Relaxed surfaces of Nd3Os4Ge13 (Pm-3n)

Miller indices refer to the conventional cell with roughly a = 9.1 Å. A slab's termination, or an adsorbate's site, needn't be the most stable one. Unless it was free, the lattice is the bulk crystal's, which may come from another functional.

A (100) slab (52 Ge, 12 Nd and 16 Os atoms), relaxed in r2SCAN with the first 40 atoms held:
80
Lattice="9.1239 0 0 0 9.1239 0 0 0 32.4514" pbc="T T F"
Ge 3.245 1.907 12.322
Ge 5.878 1.907 12.322
Nd 0 2.281 12.322
Ge 4.562 4.562 12.322
Nd 0 6.843 12.322
Ge 3.245 7.217 12.322
Ge 5.878 7.217 12.322
Ge 1.907 4.562 13.638
Ge 7.217 4.562 13.638
Ge 1.317 0 14.229
Ge 7.807 0 14.229
Nd 4.562 0 14.603
Os 2.281 2.281 14.603
Os 6.843 2.281 14.603
Os 2.281 6.843 14.603
Os 6.843 6.843 14.603
Ge 4.562 3.245 14.977
Ge 4.562 5.878 14.977
Ge 0 2.655 15.567
Ge 0 6.469 15.567
Ge 0 0 16.884
Ge 2.655 1.317 16.884
Ge 6.469 1.317 16.884
Nd 2.281 4.562 16.884
Nd 6.843 4.562 16.884
Ge 2.655 7.807 16.884
Ge 6.469 7.807 16.884
Ge 0 2.655 18.2
Ge 0 6.469 18.2
Ge 4.562 3.245 18.791
Ge 4.562 5.878 18.791
Nd 4.562 0 19.165
Os 2.281 2.281 19.165
Os 6.843 2.281 19.165
Os 2.281 6.843 19.165
Os 6.843 6.843 19.165
Ge 1.317 0 19.539
Ge 7.807 0 19.539
Ge 1.907 4.562 20.129
Ge 7.217 4.562 20.129
Ge 2.276 1.346 7.646
Ge 6.848 1.346 7.646
Ge 2.276 7.778 7.646
Ge 6.848 7.778 7.646
Ge 0 0 7.703
Nd 2.317 4.562 7.915
Nd 6.807 4.562 7.915
Ge 0 3.098 9.347
Ge 0 6.026 9.347
Ge 4.562 3.255 9.736
Ge 4.562 5.869 9.736
Nd 4.562 0 9.81
Os 2.275 2.31 10.043
Os 6.849 2.31 10.043
Os 2.275 6.814 10.043
Os 6.849 6.814 10.043
Ge 1.319 0 10.17
Ge 7.805 0 10.17
Ge 1.867 4.562 11.039
Ge 7.257 4.562 11.039
Ge 3.231 1.911 21.442
Ge 5.893 1.911 21.442
Nd 0 2.316 21.413
Ge 4.562 4.562 21.366
Nd 0 6.808 21.413
Ge 3.231 7.212 21.442
Ge 5.893 7.212 21.442
Ge 2.182 4.562 22.893
Ge 6.942 4.562 22.893
Nd 4.562 0 23.706
Os 2.277 2.236 23.651
Os 6.847 2.236 23.651
Os 2.277 6.888 23.651
Os 6.847 6.888 23.651
Ge 1.331 0 24.042
Ge 7.793 0 24.042
Ge 4.562 3.188 24.199
Ge 4.562 5.936 24.199
Ge 0 2.406 24.563
Ge 0 6.718 24.563

A (210) slab (78 Ge, 18 Nd and 24 Os atoms), relaxed in r2SCAN with the first 43 atoms held:
120
Lattice="9.1239 0 0 0 20.4018 0 0 0 27.7806" pbc="T T F"
Ge 4.562 13.164 11.84
Ge 4.562 7.238 11.86
Ge 4.562 10.201 11.85
Ge 0 13.957 12.104
Ge 1.907 9.023 12.439
Ge 7.217 9.023 12.439
Ge 2.655 15.733 12.713
Ge 6.469 15.733 12.713
Ge 1.317 18.696 12.703
Ge 7.807 18.696 12.703
Ge 0 4.09 12.773
Os 2.281 3.06 12.87
Os 6.843 3.06 12.87
Os 2.281 13.261 12.87
Os 6.843 13.261 12.87
Nd 4.562 18.362 12.87
Ge 3.245 0.853 13.556
Ge 5.878 0.853 13.556
Ge 4.562 3.826 13.566
Nd 0 1.02 13.89
Nd 2.281 6.121 13.89
Nd 6.843 6.121 13.89
Nd 0 11.221 13.89
Ge 0 16.321 13.89
Ge 4.562 8.415 14.215
Ge 3.245 11.388 14.225
Ge 5.878 11.388 14.225
Os 2.281 9.181 14.91
Os 6.843 9.181 14.91
Nd 4.562 14.281 14.91
Os 2.281 19.382 14.91
Os 6.843 19.382 14.91
Ge 0 8.151 15.007
Ge 1.317 13.947 15.078
Ge 7.807 13.947 15.078
Ge 2.655 16.91 15.068
Ge 6.469 16.91 15.068
Ge 1.907 3.218 15.342
Ge 7.217 3.218 15.342
Ge 0 18.686 15.676
Ge 4.562 2.04 15.93
Ge 4.562 5.004 15.921
Ge 4.562 19.479 15.94
Ge 4.562 0.872 7.939
Ge 0 1.187 7.985
Ge 4.562 11.633 8.449
Ge 0 12.007 8.568
Ge 1.257 16.657 8.607
Ge 7.867 16.657 8.607
Ge 2.463 3.532 8.721
Ge 6.661 3.532 8.721
Os 2.275 1.089 8.784
Os 6.849 1.089 8.784
Ge 1.328 5.9 8.824
Ge 7.796 5.9 8.824
Nd 4.562 6.024 8.922
Os 2.241 11.212 8.923
Os 6.883 11.212 8.923
Ge 3.281 9.035 9.483
Ge 5.843 9.035 9.483
Nd 0 9.052 9.787
Nd 2.416 14.079 9.798
Nd 6.708 14.079 9.798
Nd 0 19.312 9.931
Ge 3.221 19.488 9.924
Ge 5.903 19.488 9.924
Ge 0 3.996 10.096
Ge 4.562 16.402 10.418
Os 2.285 7.129 10.809
Os 6.839 7.129 10.809
Os 2.312 17.356 10.805
Os 6.812 17.356 10.805
Nd 4.562 2.071 10.861
Ge 0 16.225 10.873
Ge 1.346 1.735 10.966
Ge 7.778 1.735 10.966
Ge 3.063 4.745 11.169
Ge 6.061 4.745 11.169
Ge 2.022 11.33 11.292
Ge 7.102 11.33 11.292
Ge 0 6.389 11.548
Ge 0 5.842 16.235
Ge 2.031 0.907 16.485
Ge 7.093 0.907 16.485
Ge 3.057 7.493 16.612
Ge 6.067 7.493 16.612
Ge 1.355 10.55 16.797
Ge 7.769 10.55 16.797
Ge 0 16.359 16.807
Os 2.259 15.331 16.915
Os 6.865 15.331 16.915
Os 2.287 5.103 16.974
Os 6.837 5.103 16.974
Nd 4.562 10.15 16.958
Ge 4.562 16.508 17.254
Ge 0 8.258 17.676
Nd 0 13.371 17.837
Nd 0 3.164 17.997
Ge 3.222 13.256 18.015
Ge 5.902 13.256 18.015
Nd 2.298 18.502 17.976
Nd 6.826 18.502 17.976
Ge 3.28 3.184 18.291
Ge 5.844 3.184 18.291
Os 2.244 0.999 18.847
Os 6.88 0.999 18.847
Nd 4.562 6.199 18.854
Ge 1.325 6.34 18.949
Ge 7.799 6.34 18.949
Os 2.265 11.145 18.991
Os 6.859 11.145 18.991
Ge 2.437 8.696 19.053
Ge 6.687 8.696 19.053
Ge 0 0.199 19.202
Ge 4.562 0.593 19.328
Ge 2.993 15.708 19.32
Ge 6.131 15.708 19.32
Ge 0 11.019 19.748
Ge 4.562 11.394 19.89
Ge 4.562 14.07 20.403

A (110) slab (52 Ge, 12 Nd and 16 Os atoms), relaxed in r2SCAN with the first 30 atoms held:
80
Lattice="9.1239 0 0 0 12.9032 0 0 0 28.4232" pbc="T T F"
Ge 1.317 1.877 12.334
Ge 7.807 1.877 12.334
Ge 3.245 4.574 12.334
Ge 5.878 4.574 12.334
Nd 4.562 1.613 12.599
Nd 0 4.839 12.599
Ge 1.907 7.383 13.281
Ge 7.217 7.383 13.281
Ge 4.562 9.26 13.265
Ge 0 10.095 13.265
Ge 2.655 11.972 13.281
Ge 6.469 11.972 13.281
Ge 0 0 14.212
Os 2.281 3.226 14.212
Os 6.843 3.226 14.212
Ge 4.562 6.452 14.212
Os 2.281 9.677 14.212
Os 6.843 9.677 14.212
Ge 2.655 0.931 15.143
Ge 6.469 0.931 15.143
Ge 1.907 5.521 15.143
Ge 7.217 5.521 15.143
Ge 0 2.808 15.158
Ge 4.562 3.643 15.158
Nd 0 8.065 15.825
Nd 4.562 11.29 15.825
Ge 3.245 8.329 16.089
Ge 5.878 8.329 16.089
Ge 1.317 11.026 16.089
Ge 7.807 11.026 16.089
Ge 4.562 10.249 7.951
Os 2.286 9.655 8.061
Os 6.838 9.655 8.061
Ge 0 9.004 8.525
Ge 3.055 7.518 8.787
Ge 6.069 7.518 8.787
Ge 1.363 11.78 8.847
Ge 7.761 11.78 8.847
Ge 4.562 12.892 9.136
Nd 0 1.716 9.497
Nd 4.562 4.854 9.453
Ge 3.111 2.208 9.936
Ge 6.013 2.208 9.936
Ge 1.479 4.292 9.919
Ge 7.645 4.292 9.919
Ge 0 7.348 10.572
Os 2.314 0.067 10.909
Os 6.81 0.067 10.909
Os 2.282 6.39 10.931
Os 6.842 6.39 10.931
Nd 2.236 9.638 10.946
Nd 6.888 9.638 10.946
Ge 4.562 11.694 11.335
Ge 0 11.939 11.251
Ge 4.562 7.31 11.524
Ge 0 0.858 16.899
Ge 0 5.242 17.088
Ge 4.562 5.488 17.172
Nd 2.326 3.186 17.478
Nd 6.798 3.186 17.478
Os 2.248 6.519 17.514
Os 6.876 6.519 17.514
Os 2.28 12.841 17.493
Os 6.844 12.841 17.493
Ge 4.562 0.896 17.851
Ge 1.451 8.66 18.488
Ge 7.673 8.66 18.488
Ge 3.083 10.744 18.504
Ge 6.041 10.744 18.504
Nd 4.562 8.168 18.926
Nd 0 11.306 18.97
Ge 0 6.44 19.287
Ge 1.507 1.067 19.636
Ge 7.617 1.067 19.636
Ge 3.199 5.328 19.576
Ge 5.924 5.328 19.576
Ge 4.562 2.552 19.899
Os 2.276 3.204 20.362
Os 6.848 3.204 20.362
Ge 0 3.797 20.472

A (111) slab (52 Ge, 12 Nd and 16 Os atoms), relaxed in r2SCAN with the first 33 atoms held:
80
Lattice="12.9032 0 0 6.4516 11.1745 0 0 0 26.7374" pbc="T T F"
Ge 14.78 5.291 11.508
Ge 10.095 6.903 11.508
Ge 13.834 10.155 11.508
Nd 4.839 0.931 12.052
Os 6.452 3.725 12.052
Nd 9.677 3.725 12.052
Os 12.903 3.725 12.052
Nd 4.839 6.518 12.052
Os 9.677 9.312 12.052
Os 16.129 9.312 12.052
Ge 10.095 0.546 12.596
Ge 1.877 2.159 12.596
Ge 7.383 8.469 12.596
Ge 11.957 5.828 13.028
Ge 14.78 7.441 13.028
Ge 11.972 9.08 13.028
Ge 0 0 13.369
Ge 7.383 2.095 13.71
Ge 4.574 3.734 13.71
Ge 7.398 5.346 13.71
Ge 11.972 2.705 14.141
Ge 17.478 9.016 14.141
Ge 9.26 10.628 14.141
Os 3.226 1.862 14.686
Os 9.677 1.862 14.686
Nd 14.516 4.656 14.686
Os 6.452 7.45 14.686
Nd 9.677 7.45 14.686
Os 12.903 7.45 14.686
Nd 14.516 10.243 14.686
Ge 5.521 1.02 15.23
Ge 9.26 4.271 15.23
Ge 4.574 5.884 15.23
Ge 11.793 2.038 8.426
Ge 18.145 9.194 8.426
Ge 8.772 11.116 8.426
Ge 4.422 1.369 8.788
Ge 9.507 3.145 8.788
Ge 5.426 6.661 8.788
Os 0 0 9.389
Nd 9.535 0.04 9.479
Nd 1.719 2.896 9.479
Nd 8.1 8.238 9.479
Os 6.36 0.181 9.681
Os 9.566 5.417 9.681
Os 3.429 5.576 9.681
Ge 11.839 4.438 9.839
Ge 16.044 8.034 9.839
Ge 10.827 9.877 9.839
Ge 7.444 2.133 10.414
Ge 4.576 3.661 10.414
Ge 7.334 5.381 10.414
Ge 12.903 7.45 11.008
Ge 11.981 1.618 11.097
Ge 18.415 9.567 11.097
Ge 8.314 11.164 11.097
Ge 11.03 0.002 15.651
Ge 0.939 1.621 15.651
Ge 6.452 3.725 15.671
Ge 7.386 9.551 15.651
Ge 11.963 5.565 16.147
Ge 15.005 7.577 16.147
Ge 11.742 9.206 16.147
Ge 8.521 1.315 16.881
Ge 3.33 3.137 16.881
Ge 7.504 6.722 16.881
Os 15.962 5.558 17.058
Os 9.736 5.746 17.058
Os 13.012 11.045 17.058
Nd 11.256 2.886 17.263
Nd 17.679 8.305 17.263
Nd 9.774 11.158 17.263
Os 0 0 17.356
Ge 12.903 7.45 17.618
Ge 13.943 4.55 17.962
Ge 9.872 7.999 17.962
Ge 14.895 9.8 17.962
Ge 10.585 0.032 18.309
Ge 1.186 1.992 18.309
Ge 7.583 9.151 18.309
